Relaxed surfaces of F3Er2S3La (P4/nmm)

Miller indices refer to the conventional cell with roughly a = 3.8 Å, c = 20.8 Å. A slab's termination, or an adsorbate's site, needn't be the most stable one. Unless it was free, the lattice is the bulk crystal's, which may come from another functional.

A (213) slab (28 Er, 42 F, 14 La and 42 S atoms), relaxed in r2SCAN:
126
Lattice="8.5693 0 0 -1.7139 21.2269 0 0 0 27.4278" pbc="T T F"
F 4.118 13.708 7.418
La 6.346 13.214 7.794
F 7.594 6.204 7.954
S 6.479 10.49 8.126
F 0.73 20.608 8.076
F 1.219 7.969 8.198
Er 1.142 5.768 8.287
Er 2.841 20.229 8.415
F 4.503 1.226 8.624
S 1.353 3.17 8.582
S 0.397 13.073 8.581
F 6.118 15.668 8.622
S 3.047 17.624 8.587
S 3.779 5.653 8.824
S 5.474 20.125 8.955
La 0.46 9.988 9.24
La 2.922 14.038 9.397
Er 3.802 2.997 9.69
Er 6.266 6.457 9.665
Er 5.483 17.406 9.745
Er -0.574 20.867 9.804
S 2.946 11.076 9.94
F 4.675 8.096 10.032
S 6.385 3.805 10.198
F 1.303 15.669 10.186
F 8.194 1.249 10.326
S -0.513 18.199 10.279
F 7.302 8.404 10.446
S 5.548 13.231 10.43
S 0.461 5.959 10.692
F 3.887 15.927 10.831
S 2.155 20.269 10.824
F 2.198 1.487 10.877
La 5.517 10.245 10.87
Er 0.382 3.175 11.173
La -0.426 14.298 11.18
Er 2.048 17.515 11.226
Er 3.079 6.975 11.277
Er 6.502 0.081 11.418
F 1.4 8.65 11.372
F 4.773 1.742 11.641
S -0.448 11.318 11.673
F 6.418 16.103 11.653
S 3.003 4.25 11.906
S 4.69 18.592 12.018
S 2.139 13.624 12.235
S 5.609 6.368 12.262
F 3.881 8.877 12.399
S -1.269 20.653 12.418
F 0.387 16.325 12.534
F 7.274 1.961 12.552
Er -0.405 7.454 12.832
La 2.161 10.709 12.751
Er 3.007 0.539 12.94
Er 5.593 3.632 12.851
La 4.706 14.705 12.927
Er -1.288 17.925 12.968
F 6.47 9.064 13.16
F 1.289 2.182 13.302
F 2.977 16.502 13.408
S 8.157 4.68 13.454
S 4.727 11.76 13.461
S 1.285 18.975 13.592
S 2.143 6.818 13.836
F 0.451 9.291 14.019
S 7.27 14.033 13.967
S 3.84 21.113 13.974
F 3.853 2.384 14.125
F 5.527 16.729 14.268
Er 2.135 4.028 14.487
Er 4.716 7.868 14.46
La 7.292 11.089 14.501
Er 8.118 0.935 14.577
Er 3.833 18.34 14.595
La 1.267 15.085 14.677
F 6.437 2.605 14.876
F 3.04 9.469 14.894
S 4.697 5.14 15.01
F -0.454 16.916 15.029
S 1.289 12.169 15.192
S 6.388 19.426 15.166
S 7.307 7.202 15.41
S 2.138 0.317 15.522
F 0.369 2.825 15.786
F 5.579 9.69 15.774
S 3.876 14.475 15.754
Er 7.209 4.485 16.009
F 2.028 17.143 16.056
Er 1.38 8.278 16.202
La 3.854 11.496 16.248
Er 0.349 18.818 16.151
Er 4.759 1.392 16.255
F 2.944 3.079 16.551
S 1.272 5.524 16.604
F -0.459 9.867 16.597
La 6.48 15.548 16.558
S 2.967 19.834 16.736
S 6.449 12.563 16.997
F 4.695 17.389 16.982
F 5.517 3.317 17.102
S 3.94 7.594 17.148
S 7.326 0.761 17.23
F 2.124 10.124 17.242
F -1.248 17.697 17.395
S 0.481 14.718 17.488
Er 4.002 4.927 17.624
Er 1.34 1.57 17.738
Er 6.514 8.387 17.682
Er 5.731 19.337 17.763
La 0.505 11.756 18.03
La 2.968 15.805 18.188
S 6.523 5.669 18.472
S -0.352 20.14 18.604
S 3.788 1.396 18.846
F 0.638 3.34 18.804
S 0.381 8.17 18.84
F 5.879 10.126 18.806
S 3.031 12.72 18.847
Er 0.587 5.565 19.013
Er 2.286 20.025 19.141
F 2.208 17.824 19.23
S 5.518 15.303 19.302
F 2.697 5.186 19.352
F 4.403 19.59 19.474
La 5.651 12.579 19.634
F -0.69 12.085 20.01

A (001) slab (4 Er, 6 F, 2 La and 6 S atoms), relaxed in r2SCAN:
18
Lattice="3.8323 0 0 0 3.8323 0 0 0 34.0992" pbc="T T F"
S 2.874 2.874 7.758
La 0.958 0.958 8.78
F 2.874 0.958 10.456
F 0.958 2.874 10.456
Er 2.874 2.874 11.959
S 0.958 0.958 12.787
S 2.874 2.874 14.728
Er 0.958 0.958 15.555
F 2.874 0.958 17.05
F 0.958 2.874 17.05
Er 2.874 2.874 18.544
S 0.958 0.958 19.371
S 2.874 2.874 21.313
Er 0.958 0.958 22.14
F 2.874 0.958 23.644
F 0.958 2.874 23.644
La 2.874 2.874 25.319
S 0.958 0.958 26.341

A (113) slab (20 Er, 30 F, 10 La and 30 S atoms), relaxed in r2SCAN:
90
Lattice="5.4197 0 0 2.7099 22.1413 0 0 0 27.2069" pbc="T T F"
S 2.71 8.023 7.712
La 5.42 7.276 7.886
S 5.42 15.771 8.107
S 5.42 0.677 8.193
Er 2.71 15.039 8.347
F 1.205 5.152 8.538
F 4.215 5.152 8.538
Er 5.42 22.117 8.456
F 3.984 13.14 8.575
F 6.855 13.14 8.575
S 5.42 10.086 8.658
F 4.196 20.216 8.816
F 6.643 20.216 8.816
La 2.71 10.976 8.989
S 2.71 2.53 9.095
S 2.71 17.568 9.079
Er 5.42 3.271 9.381
Er 5.42 18.281 9.431
La 2.71 6.12 10.2
Er 5.42 13.82 10.292
Er 2.71 20.988 10.445
S 5.42 7.112 10.659
F 4.053 11.965 10.949
F 6.787 11.965 10.949
S 2.71 14.681 10.863
S 5.42 21.887 10.992
F 1.329 4.2 11.122
F 4.091 4.2 11.122
S 2.71 9.081 11.225
F 4.087 19.172 11.202
F 6.753 19.172 11.202
S 5.42 16.458 11.449
S 5.42 1.516 11.528
La 5.42 9.931 11.606
Er 2.71 17.278 11.812
Er 2.71 2.336 11.867
Er 2.71 12.839 12.898
La 5.42 5.294 12.996
Er 5.42 20.079 13.023
S 5.42 13.615 13.118
S 2.71 6.094 13.213
S 2.71 20.864 13.261
F 1.367 10.958 13.532
F 4.053 10.958 13.532
F 4.073 18.161 13.603
F 6.766 18.161 13.603
F 1.343 3.223 13.675
F 4.077 3.223 13.675
S 2.71 15.459 13.946
S 5.42 8.088 13.994
S 2.71 0.566 14.089
La 2.71 8.888 14.211
Er 5.42 16.244 14.184
Er 5.42 1.343 14.309
Er 5.42 11.845 15.34
Er 2.71 19.045 15.395
La 2.71 4.25 15.601
S 2.71 12.666 15.679
S 5.42 19.864 15.758
S 5.42 5.101 15.982
F 4.087 17.151 16.004
F 6.753 17.151 16.004
F 1.381 9.981 16.085
F 4.038 9.981 16.085
S 5.42 14.436 16.215
F 1.343 2.216 16.258
F 4.077 2.216 16.258
S 2.71 21.642 16.344
S 2.71 7.07 16.548
Er 2.71 15.334 16.762
Er 2.71 0.362 16.915
La 5.42 8.062 17.007
Er 2.71 10.91 17.826
Er 5.42 18.042 17.776
S 5.42 11.652 18.112
S 2.71 18.755 18.128
La 5.42 3.205 18.218
F 4.196 16.106 18.391
F 6.643 16.106 18.391
S 2.71 4.096 18.549
F 1.275 1.041 18.631
F 4.145 1.041 18.631
F 1.505 9.029 18.669
F 3.915 9.029 18.669
Er 5.42 14.206 18.751
Er 2.71 21.284 18.86
S 2.71 13.504 19.014
S 5.42 20.552 19.1
La 2.71 6.906 19.321
S 5.42 6.158 19.495

A (112) slab (16 Er, 24 F, 8 La and 24 S atoms), relaxed in r2SCAN:
72
Lattice="5.4197 0 0 0 21.296 0 0 0 26.1225" pbc="T T F"
S 5.202 16.153 7.918
Er 2.531 15.475 8.244
F 4.108 20.551 8.25
S 2.705 8.523 8.466
S 2.448 18.107 8.62
La 0.009 7.782 8.699
F 1.283 13.639 8.713
F 3.829 13.617 8.694
Er 5.15 18.727 8.964
S 5.371 10.637 9.165
La 2.644 11.531 9.399
F 1.266 5.741 9.591
F 4.254 5.814 9.569
Er 3.006 0.5 9.764
S 0.262 1.317 9.775
S 2.915 3.164 10.309
Er 5.275 14.498 10.329
F 1.345 19.974 10.507
Er 0.136 3.982 10.588
F 4.088 19.911 10.667
S 2.571 15.447 10.778
La 2.756 6.929 11.154
F 1.285 12.767 11.233
F 3.981 12.756 11.191
S 5.274 17.246 11.182
Er 2.574 18.158 11.408
S 0.029 7.918 11.486
S 2.673 9.94 11.884
La 5.366 10.806 12.107
F 1.456 5.077 12.229
F 4.166 5.089 12.234
Er 0.175 21.135 12.159
S 2.882 0.58 12.422
S 0.152 2.513 12.947
F 1.369 19.296 12.982
Er 2.855 3.288 13.062
Er 2.564 13.87 13.061
F 4.05 19.158 13.14
S 5.267 14.645 13.175
S 2.538 16.578 13.701
F 1.254 12.07 13.889
F 3.964 12.081 13.893
La 0.053 6.352 14.016
Er 5.245 17.319 13.964
S 2.747 7.218 14.238
S 5.391 9.24 14.637
Er 2.845 20.296 14.715
F 1.439 4.402 14.932
F 4.135 4.391 14.89
S 0.145 21.208 14.941
La 2.664 10.229 14.969
S 2.849 1.712 15.344
Er 5.283 13.176 15.535
F 1.331 18.543 15.456
F 4.075 18.48 15.616
Er 0.145 2.66 15.793
S 2.504 13.994 15.814
S 5.158 15.841 16.347
Er 2.414 16.658 16.358
F 4.153 11.418 16.532
F 1.165 11.344 16.553
La 2.775 5.627 16.724
S 0.049 6.521 16.958
Er 0.27 19.727 17.159
F 1.591 3.541 17.429
F 4.136 3.519 17.41
La 5.41 9.376 17.423
S 2.972 20.347 17.503
S 2.714 8.635 17.656
Er 2.888 1.683 17.879
F 1.312 17.904 17.872
S 0.218 1.005 18.205
